Relaxed structures: Im-3m V(100) on I4/mmm Ba2ZrO4(001)

2 cells of V(100) on 1 of Ba2ZrO4(001), with [011] along [010]; the film is strained by −0.7% and −0.7% in the plane and +0.9% along its normal. The learned potential PET-MAD placed the film on the substrate, for up to three pairs of terminations. DFT then relaxed up to 6 Å on each side of the interface, with the rest of the substrate held and the rest of the film rigid, and the same atoms of each slab alone.

The interface (Ba6O12V16Zr3), relaxed in r2SCAN+rVV10:
37
Lattice="4.1816 0 0 0 4.1816 0 0 0 43.2" pbc="T T F"
O 4.17 0.004 6.537
Ba 2.094 2.093 6.655
Zr 4.179 0.002 8.601
O 4.175 2.093 8.607
O 2.086 4.179 8.604
Ba 2.088 2.091 10.61
O 4.176 0.008 10.751
O 2.091 2.091 13.214
Ba 0 0 13.351
O 2.091 0 15.333
O 0 2.091 15.333
Zr 2.091 2.091 15.333
Ba 0 0 17.315
O 2.091 2.091 17.451
O 0.004 4.178 19.946
Ba 2.093 2.088 20.062
O 0.003 2.087 22.033
Zr 0.003 4.178 22.04
O 2.094 4.178 22.033
Ba 2.092 2.087 23.997
O 0.006 4.177 24.204
V 0.008 4.176 26.171
V 2.106 2.083 26.74
V 0.013 2.085 27.751
V 2.103 4.175 27.751
V 2.104 2.086 29.302
V 0.013 4.176 29.334
V 0.015 2.087 30.821
V 2.105 4.177 30.82
V 2.105 2.086 32.267
V 0.015 4.177 32.267
V 0.013 2.085 33.803
V 2.104 4.176 33.803
V 2.103 2.081 35.308
V 0.013 4.172 35.308
V 0.009 2.078 36.663
V 2.1 4.169 36.663

The strained slab of Im-3m V(100) alone (V16), relaxed in r2SCAN+rVV10:
16
Lattice="4.1816 0 0 0 4.1816 0 0 0 24" pbc="T T F"
V 2.106 2.077 6.94
V 0.015 4.168 6.94
V 0.019 2.082 8.249
V 2.11 4.172 8.249
V 2.112 2.084 9.75
V 0.021 4.175 9.75
V 0.023 2.086 11.285
V 2.114 4.177 11.285
V 2.115 2.087 12.727
V 0.024 4.178 12.727
V 0.023 2.086 14.263
V 2.114 4.177 14.263
V 2.113 2.082 15.768
V 0.022 4.173 15.768
V 0.019 2.079 17.123
V 2.109 4.17 17.123
